La2RuIr3 (P63/mmc)

The starting structure is a guess, made by putting other elements into a known structure and scaling its cell.

Our DFT code relaxed the cell in r2SCAN, with our DFT code's soft PAW datasets, plane waves to 500 eV, Gaussian smearing of 0.1 eV. That geometry also served for the hybrid HSE06 (our DFT code). A copy was also relaxed with PBEsol (our DFT code) and the machine-learned potential PET-OMat-S.

Computing times, on virtual CPUs of a shared AMD EPYC server
Method | k-points | One run
r2SCAN (our DFT code) | 7×7×4 | 66 s on 1 CPU
r2SCAN (VASP) | 7×7×4 | not given
PBEsol (our DFT code) | 7×7×4 | 36 s on 1 CPU
HSE06 (our DFT code) | 7×7×4 | 66 s on 8 CPUs
PET-OMat-S | n/a | under 1 s on 1 CPU
PBEsol+DMFT (w2dynamics) | 8×8×4 | not given
One run is the wall time to compute the 12-atom cell from scratch, at fixed geometry with those k-points, plus any analysis of its bands, orbitals and charges, which differs between methods. DMFT's k-points and times are for primitive cells, which can have fewer atoms, and one run covers its bands and all the iterations of its loop.

HSE06 tends to make a metal's bands too wide and its moments too large, so a GGA is often nearer to measurement. The density of states is a broadened average over interpolated bands, and can be 20% or more from the value at the Fermi level itself.

The crystal is hexagonal (P63/mmc). Its primitive cell in POSCAR format:
La2RuIr3
1.0
5.4534 0 0
-2.7267 4.7227 0
0 0 8.8426
Ru La Ir
2 4 6
Direct
0 0 0
0 0 0.5
0.3333 0.6667 0.0689
0.6667 0.3333 0.9311
0.6667 0.3333 0.5689
0.3333 0.6667 0.4311
0.8334 0.6669 0.25
0.1666 0.3331 0.75
0.1666 0.8334 0.75
0.8334 0.1666 0.25
0.3331 0.1666 0.25
0.6669 0.8334 0.75

Property | r2SCAN | HSE06 | PBEsol | PET-OMat-S
Formation energy (eV/atom) | −0.614 | n/a | −0.534 | −0.570
Volume per atom (Å³) | 18.98 | n/a | 18.48 | 19.24
Bulk modulus (GPa) | n/a | n/a | 186 | 159
Density of states within 0.4 eV of E_F (states/eV per atom) | 0.74 | 0.55 | 0.79 | n/a
Shear modulus (GPa) | n/a | n/a | 63 | 57
Debye temperature from elasticity (K) | n/a | n/a | 267 | 255
Highest phonon at Γ (cm⁻¹) | n/a | n/a | 234 | 214

It has no band gap in r2SCAN, and the states at the Fermi level are mainly Ir d and Ru d. It has none in HSE06 either. Dynamical mean-field theory (PBEsol+DMFT in w2dynamics; U = 4.7 eV and J = 0.62 eV on Ru d; no 4f states) describes the paramagnet at 600 K. Such results depend on U and J. The paramagnet is a Fermi liquid. It has a mass enhancement of 1.1 and no large unscreened d moment.

At 0 K, PBEsol finds no imaginary vibration at the zone centre.